Relaxed structures from a DFT study of interstitial F at the threading edge (a-type) dislocation in GaN (P63mc)

They can include metastable forms and reference structures, such as a clean host or a free molecule. Learned potentials proposed many of the starting structures, and made any amorphous part.

The defect in the perfect supercell (FGa336N336, charge +1), relaxed in r2SCAN:
673
Lattice="17.5099 -19.2996 0 20.6935 19.2996 0 0 0 10.3674" pbc="T T T"
Ga 14.31 -11.97 0.004
Ga 31.832 -3.696 -0.001
Ga 1.644 -1.04 0.022
Ga 33.411 -0.954 0.007
Ga 36.59 -0.995 0.014
Ga 4.78 -0.92 0.002
Ga 31.815 1.813 0.003
Ga 34.986 1.77 0.021
Ga 3.164 1.854 0.003
Ga 33.355 4.567 0.002
Ga 19.104 12.844 0
Ga 22.291 12.845 0
Ga 17.504 15.59 0.004
Ga 20.695 15.584 0.007
Ga 23.9 15.577 0.005
Ga 17.556 -17.86 0.113
Ga 15.673 -14.824 0.176
N 19.068 -14.69 1.916
N 22.274 -14.698 1.948
N 11.153 -11.959 1.942
N 14.344 -11.969 1.929
N 17.524 -11.937 1.926
N 20.718 -11.928 1.95
N 23.891 -11.942 1.945
N 9.562 -9.2 1.944
N 12.748 -9.204 1.935
N 15.927 -9.189 1.935
N 19.118 -9.179 1.935
N 22.305 -9.176 1.943
N 25.482 -9.187 1.944
N 7.966 -6.44 1.946
N 11.151 -6.442 1.942
N 14.33 -6.436 1.94
N 17.515 -6.43 1.938
N 20.704 -6.425 1.94
N 23.89 -6.425 1.943
N 27.07 -6.434 1.945
N 30.25 -6.441 1.948
N 9.554 -3.681 1.946
N 12.735 -3.68 1.943
N 15.918 -3.677 1.941
N 19.104 -3.674 1.941
N 22.291 -3.672 1.942
N 25.476 -3.674 1.945
N 28.657 -3.682 1.948
N 7.957 -0.921 1.95
N 11.14 -0.923 1.946
N 14.324 -0.922 1.943
N 17.509 -0.921 1.942
N 20.694 -0.919 1.943
N 23.879 -0.919 1.945
N 27.063 -0.922 1.947
N 9.545 1.835 1.947
N 12.73 1.833 1.945
N 15.915 1.834 1.944
N 19.1 1.835 1.944
N 22.284 1.836 1.945
N 25.468 1.835 1.946
N 28.65 1.832 1.949
N 7.952 4.593 1.947
N 11.139 4.59 1.946
N 14.324 4.589 1.945
N 17.508 4.589 1.945
N 20.692 4.59 1.945
N 23.876 4.591 1.946
N 27.057 4.591 1.947
N 30.234 4.588 1.948
N 33.407 4.578 1.949
N 9.558 7.35 1.946
N 12.738 7.346 1.946
N 15.92 7.344 1.946
N 19.104 7.345 1.947
N 22.288 7.345 1.947
N 25.473 7.346 1.946
N 28.659 7.345 1.945
N 11.15 10.105 1.946
N 14.331 10.101 1.947
N 17.514 10.099 1.949
N 20.698 10.099 1.949
N 23.883 10.1 1.948
N 27.069 10.1 1.947
N 17.503 -17.499 1.98
N 15.864 -14.736 2.035
N 6.37 -3.681 1.951
N 31.838 -3.689 1.952
N 1.594 -0.944 1.976
N 4.771 -0.92 1.957
N 30.244 -0.93 1.952
N 33.426 -0.94 1.959
N 36.61 -0.936 1.967
N 3.166 1.841 1.96
N 6.359 1.838 1.952
N 31.83 1.824 1.955
N 35.01 1.811 1.968
N 15.922 12.855 1.951
N 19.106 12.853 1.953
N 22.291 12.853 1.953
N 25.477 12.855 1.951
N 17.512 15.608 1.957
N 20.696 15.606 1.96
N 23.883 15.607 1.958
Ga 14.257 -15.671 2.642
Ga 17.518 -15.641 2.585
Ga 20.681 -15.614 2.573
Ga 12.731 -12.883 2.586
Ga 15.944 -12.851 2.584
Ga 22.305 -12.86 2.587
Ga 19.125 -12.846 2.578
Ga 11.15 -10.115 2.581
Ga 14.341 -10.105 2.573
Ga 17.529 -10.087 2.574
Ga 20.715 -10.087 2.583
Ga 23.893 -10.103 2.583
Ga 27.07 -10.112 2.584
Ga 9.557 -7.358 2.583
Ga 12.742 -7.356 2.578
Ga 28.657 -7.358 2.586
Ga 15.925 -7.344 2.577
Ga 19.113 -7.337 2.578
Ga 22.299 -7.338 2.582
Ga 25.478 -7.35 2.583
Ga 4.785 -4.609 2.593
Ga 7.963 -4.6 2.586
Ga 11.146 -4.599 2.582
Ga 14.328 -4.593 2.58
Ga 17.513 -4.589 2.579
Ga 20.699 -4.586 2.58
Ga 23.883 -4.589 2.583
Ga 27.063 -4.598 2.585
Ga 30.244 -4.607 2.589
Ga 3.196 -1.859 2.607
Ga 31.827 -1.858 2.595
Ga 35.014 -1.862 2.604
Ga 6.368 -1.841 2.59
Ga 9.551 -1.841 2.586
Ga 12.733 -1.839 2.583
Ga 15.917 -1.837 2.581
Ga 19.102 -1.835 2.581
Ga 22.286 -1.835 2.582
Ga 25.469 -1.839 2.585
Ga 28.648 -1.847 2.588
Ga 1.614 0.891 2.635
Ga 4.771 0.92 2.593
Ga 7.955 0.918 2.588
Ga 11.139 0.916 2.584
Ga 14.323 0.917 2.583
Ga 17.508 0.918 2.582
Ga 20.691 0.918 2.583
Ga 23.874 0.917 2.584
Ga 27.054 0.913 2.587
Ga 30.231 0.904 2.592
Ga 33.406 0.889 2.603
Ga 36.591 0.889 2.636
Ga 6.361 3.678 2.587
Ga 9.547 3.673 2.585
Ga 12.732 3.671 2.584
Ga 15.916 3.671 2.583
Ga 19.1 3.672 2.584
Ga 22.283 3.672 2.584
Ga 25.463 3.671 2.586
Ga 28.639 3.667 2.588
Ga 31.807 3.659 2.595
Ga 7.969 6.432 2.586
Ga 11.148 6.428 2.585
Ga 14.329 6.426 2.585
Ga 17.511 6.426 2.585
Ga 20.695 6.427 2.585
Ga 23.878 6.427 2.585
Ga 27.061 6.427 2.585
Ga 30.243 6.426 2.585
Ga 12.739 9.183 2.585
Ga 15.921 9.18 2.587
Ga 19.105 9.18 2.587
Ga 22.289 9.181 2.587
Ga 25.474 9.183 2.586
Ga 28.659 9.184 2.584
Ga 14.329 11.936 2.588
Ga 17.512 11.933 2.59
Ga 20.698 11.933 2.591
Ga 23.884 11.935 2.59
Ga 27.069 11.938 2.587
Ga 15.917 14.687 2.593
Ga 19.103 14.685 2.597
Ga 22.291 14.687 2.596
Ga 20.695 17.436 2.609
N 17.506 -15.624 4.532
N 20.678 -15.617 4.535
N 12.738 -12.877 4.534
N 15.928 -12.855 4.522
N 19.118 -12.858 4.524
N 22.297 -12.864 4.537
N 11.151 -10.116 4.534
N 14.334 -10.112 4.522
N 17.523 -10.095 4.521
N 20.707 -10.094 4.531
N 23.887 -10.106 4.535
N 27.067 -10.112 4.537
N 9.557 -7.358 4.536
N 12.74 -7.358 4.532
N 25.476 -7.351 4.536
N 28.657 -7.357 4.538
N 15.923 -7.35 4.529
N 19.11 -7.341 4.53
N 22.294 -7.342 4.533
N 4.78 -4.603 4.545
N 7.961 -4.6 4.54
N 11.144 -4.6 4.535
N 14.327 -4.596 4.533
N 17.512 -4.592 4.532
N 20.697 -4.588 4.533
N 23.882 -4.59 4.535
N 27.063 -4.598 4.538
N 30.245 -4.603 4.541
N 31.833 -1.85 4.546
N 6.363 -1.84 4.544
N 9.548 -1.842 4.539
N 12.732 -1.841 4.536
N 15.916 -1.838 4.534
N 19.101 -1.836 4.534
N 22.286 -1.835 4.535
N 25.47 -1.838 4.537
N 28.651 -1.845 4.541
N 4.762 0.922 4.549
N 7.951 0.918 4.542
N 11.137 0.916 4.538
N 14.323 0.916 4.536
N 17.508 0.918 4.535
N 20.692 0.918 4.535
N 23.876 0.918 4.537
N 27.058 0.914 4.539
N 30.238 0.909 4.544
N 6.358 3.677 4.542
N 9.546 3.673 4.539
N 12.731 3.672 4.537
N 15.916 3.672 4.537
N 19.101 3.673 4.536
N 22.285 3.673 4.537
N 25.467 3.672 4.538
N 28.646 3.669 4.54
N 31.823 3.664 4.545
N 7.965 6.431 4.538
N 11.146 6.428 4.537
N 14.328 6.427 4.537
N 17.512 6.427 4.538
N 20.696 6.428 4.538
N 23.88 6.429 4.538
N 27.064 6.428 4.538
N 30.248 6.426 4.538
N 12.739 9.184 4.538
N 15.922 9.183 4.539
N 19.106 9.183 4.54
N 22.29 9.184 4.54
N 25.475 9.184 4.539
N 28.66 9.184 4.537
N 14.33 11.94 4.541
N 17.514 11.938 4.543
N 20.698 11.939 4.544
N 23.883 11.94 4.542
N 27.067 11.94 4.54
N 15.92 14.695 4.546
N 19.104 14.694 4.549
N 22.288 14.695 4.549
N 14.29 -15.65 4.561
N 3.183 -1.845 4.557
N 35.021 -1.847 4.556
N 1.58 0.918 4.579
N 33.419 0.903 4.554
N 36.609 0.915 4.579
N 20.692 17.452 4.559
Ga 15.89 -14.708 5.12
Ga 17.535 -11.928 5.148
Ga 17.504 -17.449 5.224
Ga 19.1 -14.69 5.18
Ga 22.281 -14.7 5.179
Ga 11.141 -11.951 5.173
Ga 14.324 -11.943 5.156
Ga 20.717 -11.929 5.165
Ga 23.891 -11.943 5.176
Ga 9.555 -9.194 5.174
Ga 12.74 -9.191 5.169
Ga 15.927 -9.183 5.163
Ga 19.119 -9.173 5.167
Ga 22.304 -9.177 5.172
Ga 25.48 -9.188 5.175
Ga 7.963 -6.437 5.177
Ga 11.147 -6.436 5.173
Ga 14.33 -6.43 5.17
Ga 17.516 -6.425 5.169
Ga 20.704 -6.422 5.171
Ga 23.888 -6.426 5.174
Ga 27.068 -6.435 5.176
Ga 30.248 -6.443 5.179
Ga 6.37 -3.679 5.182
Ga 9.552 -3.679 5.177
Ga 12.735 -3.676 5.173
Ga 15.919 -3.674 5.172
Ga 19.105 -3.671 5.172
Ga 22.29 -3.671 5.173
Ga 25.473 -3.675 5.176
Ga 28.654 -3.684 5.179
Ga 31.835 -3.691 5.183
Ga 1.591 -0.932 5.2
Ga 4.775 -0.919 5.189
Ga 7.958 -0.921 5.18
Ga 11.141 -0.921 5.176
Ga 14.324 -0.92 5.174
Ga 17.509 -0.919 5.173
Ga 20.693 -0.918 5.174
Ga 23.877 -0.919 5.175
Ga 27.059 -0.924 5.178
Ga 30.239 -0.931 5.183
Ga 33.421 -0.94 5.19
Ga 36.612 -0.936 5.203
Ga 3.179 1.847 5.198
Ga 6.362 1.839 5.182
Ga 9.547 1.836 5.178
Ga 12.731 1.835 5.176
Ga 15.915 1.835 5.175
Ga 19.1 1.836 5.175
Ga 22.283 1.836 5.175
Ga 25.465 1.834 5.177
Ga 28.645 1.83 5.18
Ga 31.823 1.823 5.186
Ga 35.003 1.813 5.207
Ga 7.957 4.594 5.178
Ga 11.141 4.591 5.176
Ga 14.325 4.589 5.176
Ga 17.509 4.59 5.176
Ga 20.692 4.59 5.176
Ga 23.874 4.591 5.176
Ga 27.053 4.59 5.177
Ga 30.229 4.589 5.179
Ga 33.401 4.588 5.188
Ga 9.558 7.35 5.176
Ga 12.738 7.346 5.176
Ga 15.92 7.344 5.177
Ga 19.103 7.344 5.177
Ga 22.287 7.345 5.178
Ga 25.47 7.347 5.177
Ga 28.652 7.348 5.176
Ga 11.149 10.104 5.177
Ga 14.331 10.1 5.178
Ga 17.513 10.098 5.179
Ga 20.697 10.099 5.18
Ga 23.881 10.101 5.179
Ga 27.065 10.103 5.177
Ga 15.921 12.853 5.182
Ga 19.105 12.852 5.184
Ga 22.29 12.854 5.184
Ga 25.474 12.857 5.181
Ga 17.511 15.607 5.188
Ga 20.696 15.607 5.191
Ga 23.881 15.611 5.187
N 15.831 -14.679 7.046
N 19.089 -14.662 7.143
N 22.27 -14.698 7.135
N 11.145 -11.954 7.129
N 14.317 -11.939 7.113
N 17.535 -11.921 7.092
N 20.725 -11.917 7.111
N 23.892 -11.94 7.127
N 9.559 -9.197 7.128
N 12.743 -9.195 7.126
N 15.924 -9.185 7.117
N 19.119 -9.174 7.119
N 22.308 -9.172 7.122
N 25.483 -9.186 7.127
N 7.965 -6.438 7.13
N 11.148 -6.439 7.127
N 14.329 -6.433 7.123
N 17.515 -6.428 7.122
N 20.705 -6.422 7.123
N 23.891 -6.424 7.125
N 27.07 -6.434 7.129
N 30.25 -6.44 7.131
N 6.368 -3.678 7.135
N 9.552 -3.68 7.13
N 12.734 -3.678 7.127
N 15.918 -3.676 7.125
N 19.104 -3.673 7.125
N 22.292 -3.671 7.126
N 25.477 -3.674 7.128
N 28.657 -3.681 7.131
N 31.839 -3.687 7.136
N 1.585 -0.917 7.149
N 4.77 -0.915 7.142
N 7.955 -0.92 7.133
N 11.139 -0.922 7.129
N 14.324 -0.922 7.127
N 17.508 -0.92 7.126
N 20.694 -0.919 7.127
N 23.879 -0.919 7.128
N 27.063 -0.922 7.13
N 30.244 -0.929 7.135
N 33.426 -0.933 7.142
N 6.356 1.839 7.136
N 9.544 1.835 7.131
N 12.73 1.834 7.129
N 15.915 1.834 7.128
N 19.1 1.835 7.127
N 22.284 1.836 7.128
N 25.468 1.835 7.13
N 28.65 1.832 7.133
N 31.829 1.825 7.139
N 7.952 4.593 7.132
N 11.139 4.59 7.13
N 14.324 4.589 7.129
N 17.508 4.59 7.129
N 20.692 4.59 7.129
N 23.875 4.591 7.129
N 27.056 4.591 7.13
N 30.232 4.589 7.131
N 33.399 4.588 7.138
N 12.738 7.346 7.129
N 15.92 7.345 7.13
N 19.104 7.345 7.13
N 22.288 7.346 7.13
N 25.472 7.346 7.13
N 28.656 7.346 7.13
N 9.558 7.35 7.128
N 11.151 10.105 7.129
N 14.332 10.102 7.131
N 17.514 10.1 7.132
N 20.698 10.1 7.133
N 23.882 10.101 7.132
N 27.068 10.102 7.13
N 15.923 12.857 7.134
N 19.106 12.856 7.136
N 22.29 12.856 7.136
N 25.475 12.858 7.133
N 17.514 15.614 7.14
N 20.696 15.614 7.144
N 23.879 15.615 7.138
N 17.49 -17.384 7.193
N 36.615 -0.918 7.156
N 35.008 1.826 7.158
N 3.165 1.853 7.156
Ga 14.296 -15.629 7.748
Ga 15.932 -12.841 7.651
Ga 14.338 -10.105 7.749
Ga 17.528 -10.083 7.747
Ga 20.675 -15.604 7.79
Ga 17.438 -15.461 7.755
Ga 12.732 -12.873 7.754
Ga 22.303 -12.854 7.765
Ga 19.138 -12.809 7.759
Ga 11.148 -10.113 7.761
Ga 20.721 -10.081 7.76
Ga 23.893 -10.101 7.766
Ga 27.07 -10.112 7.767
Ga 9.556 -7.356 7.766
Ga 12.741 -7.352 7.761
Ga 28.658 -7.358 7.769
Ga 15.924 -7.342 7.758
Ga 19.114 -7.333 7.76
Ga 22.301 -7.335 7.763
Ga 25.479 -7.349 7.766
Ga 4.782 -4.605 7.773
Ga 7.962 -4.599 7.77
Ga 11.145 -4.597 7.766
Ga 14.328 -4.592 7.763
Ga 17.513 -4.588 7.762
Ga 20.7 -4.584 7.763
Ga 23.884 -4.588 7.766
Ga 27.064 -4.598 7.769
Ga 30.244 -4.606 7.772
Ga 31.829 -1.855 7.776
Ga 35.018 -1.852 7.777
Ga 3.187 -1.848 7.776
Ga 6.367 -1.839 7.775
Ga 9.55 -1.84 7.769
Ga 12.733 -1.839 7.766
Ga 15.917 -1.836 7.765
Ga 19.102 -1.834 7.765
Ga 22.286 -1.834 7.766
Ga 25.469 -1.838 7.768
Ga 28.649 -1.847 7.771
Ga 1.577 0.926 7.794
Ga 4.766 0.925 7.782
Ga 7.953 0.919 7.772
Ga 11.138 0.917 7.768
Ga 14.323 0.917 7.766
Ga 17.508 0.918 7.766
Ga 20.691 0.919 7.766
Ga 23.874 0.918 7.768
Ga 27.054 0.913 7.77
Ga 30.232 0.905 7.774
Ga 33.412 0.898 7.781
Ga 36.615 0.924 7.78
Ga 6.359 3.68 7.771
Ga 9.547 3.674 7.769
Ga 12.732 3.672 7.768
Ga 15.916 3.672 7.767
Ga 19.1 3.672 7.767
Ga 22.282 3.673 7.768
Ga 25.463 3.672 7.769
Ga 28.639 3.668 7.77
Ga 31.808 3.661 7.77
Ga 7.969 6.433 7.767
Ga 11.148 6.428 7.768
Ga 14.329 6.426 7.768
Ga 17.511 6.426 7.768
Ga 20.694 6.427 7.769
Ga 23.878 6.428 7.769
Ga 27.06 6.428 7.769
Ga 30.241 6.426 7.766
Ga 12.74 9.183 7.769
Ga 15.921 9.181 7.77
Ga 19.105 9.181 7.771
Ga 22.289 9.182 7.771
Ga 25.473 9.183 7.769
Ga 28.657 9.185 7.767
Ga 14.33 11.937 7.771
Ga 17.513 11.935 7.773
Ga 20.698 11.935 7.774
Ga 23.883 11.937 7.773
Ga 27.067 11.94 7.77
Ga 15.919 14.691 7.775
Ga 19.104 14.689 7.778
Ga 22.291 14.691 7.778
Ga 20.697 17.447 7.787
N 17.096 -14.3 9.543
F 18.084 -16.27 9.636
N 16.182 -12.932 9.589
N 14.238 -15.687 9.72
N 20.642 -15.573 9.745
N 12.76 -12.899 9.716
N 22.328 -12.85 9.718
N 19.234 -12.702 9.702
N 14.373 -10.163 9.71
N 11.162 -10.125 9.717
N 17.54 -10.052 9.701
N 23.898 -10.099 9.719
N 27.072 -10.112 9.72
N 20.74 -10.044 9.712
N 9.562 -7.363 9.72
N 12.751 -7.374 9.716
N 28.658 -7.358 9.722
N 15.922 -7.349 9.712
N 19.116 -7.322 9.712
N 22.305 -7.322 9.715
N 25.479 -7.347 9.719
N 4.794 -4.622 9.726
N 7.965 -4.603 9.723
N 11.148 -4.606 9.72
N 14.327 -4.597 9.717
N 17.511 -4.589 9.715
N 20.699 -4.58 9.716
N 23.885 -4.583 9.718
N 27.064 -4.597 9.721
N 30.243 -4.606 9.724
N 3.223 -1.898 9.728
N 31.826 -1.857 9.728
N 35.004 -1.868 9.732
N 6.369 -1.841 9.729
N 9.55 -1.844 9.723
N 12.732 -1.842 9.719
N 15.916 -1.838 9.718
N 19.101 -1.834 9.717
N 22.286 -1.832 9.718
N 25.47 -1.836 9.72
N 28.649 -1.846 9.724
N 1.659 0.763 9.748
N 4.761 0.928 9.736
N 7.951 0.918 9.726
N 11.137 0.916 9.722
N 14.322 0.916 9.72
N 17.507 0.918 9.719
N 20.692 0.919 9.719
N 23.875 0.919 9.72
N 27.056 0.914 9.723
N 30.233 0.904 9.727
N 33.408 0.885 9.735
N 36.595 0.875 9.745
N 6.353 3.68 9.726
N 9.545 3.673 9.723
N 12.731 3.671 9.721
N 15.916 3.672 9.72
N 19.1 3.673 9.72
N 22.284 3.673 9.72
N 25.465 3.672 9.721
N 28.639 3.667 9.722
N 31.799 3.652 9.723
N 7.977 6.431 9.72
N 11.15 6.427 9.721
N 14.33 6.426 9.721
N 17.512 6.427 9.721
N 20.696 6.428 9.722
N 23.881 6.428 9.722
N 27.067 6.427 9.722
N 30.256 6.422 9.721
N 12.74 9.183 9.722
N 15.922 9.181 9.723
N 19.106 9.181 9.724
N 22.291 9.182 9.724
N 25.478 9.182 9.723
N 28.666 9.18 9.721
N 14.329 11.937 9.724
N 17.512 11.934 9.726
N 20.698 11.934 9.727
N 23.886 11.935 9.726
N 27.074 11.933 9.723
N 15.915 14.687 9.728
N 19.1 14.684 9.731
N 22.293 14.684 9.732
N 20.694 17.427 9.745
Ga 19.066 -14.509 10.345
Ga 19.142 -9.147 10.349
Ga 22.274 -14.688 10.359
Ga 11.144 -11.955 10.358
Ga 17.63 -11.854 10.35
Ga 20.797 -11.862 10.366
Ga 23.913 -11.937 10.359
Ga 9.561 -9.198 10.358
Ga 12.752 -9.208 10.353
Ga 15.941 -9.176 10.352
Ga 25.489 -9.184 10.359
Ga 22.327 -9.149 10.357
Ga 7.967 -6.441 10.36
Ga 11.152 -6.444 10.357
Ga 14.332 -6.43 10.355
Ga 17.517 -6.421 10.352
Ga 20.711 -6.411 10.355
Ga 23.896 -6.416 10.358
Ga 27.07 -6.434 10.36
Ga 30.248 -6.444 10.363
Ga 6.374 -3.683 10.364
Ga 9.556 -3.682 10.36
Ga 12.736 -3.677 10.357
Ga 15.918 -3.673 10.356
Ga 19.104 -3.669 10.355
Ga 22.292 -3.667 10.357
Ga 25.476 -3.672 10.36
Ga 28.653 -3.684 10.363
Ga 7.961 -0.921 10.364
Ga 11.142 -0.921 10.36
Ga 14.324 -0.92 10.358
Ga 17.508 -0.918 10.357
Ga 20.693 -0.917 10.357
Ga 23.877 -0.918 10.359
Ga 27.058 -0.923 10.362
Ga 30.235 -0.935 10.366
Ga 6.361 1.841 10.365
Ga 9.547 1.836 10.361
Ga 12.731 1.835 10.359
Ga 15.915 1.835 10.358
Ga 19.099 1.836 10.358
Ga 22.283 1.836 10.359
Ga 25.464 1.835 10.361
Ga 28.642 1.829 10.363
Ga 7.955 4.595 10.36
Ga 11.141 4.59 10.36
Ga 14.325 4.589 10.359
Ga 17.508 4.589 10.359
Ga 20.691 4.59 10.36
Ga 23.873 4.591 10.36
Ga 27.05 4.59 10.362
Ga 30.217 4.585 10.364
Ga 12.741 7.345 10.36
Ga 15.921 7.343 10.361
Ga 19.103 7.343 10.361
Ga 22.287 7.344 10.361
Ga 25.471 7.345 10.361
Ga 28.656 7.346 10.36
Ga 9.566 7.35 10.36
Ga 11.152 10.104 10.36
Ga 14.331 10.098 10.362
Ga 17.513 10.096 10.363
Ga 20.697 10.096 10.364
Ga 23.883 10.097 10.363
Ga 27.07 10.098 10.361
Ga 15.919 12.848 10.365
Ga 25.482 12.845 10.365
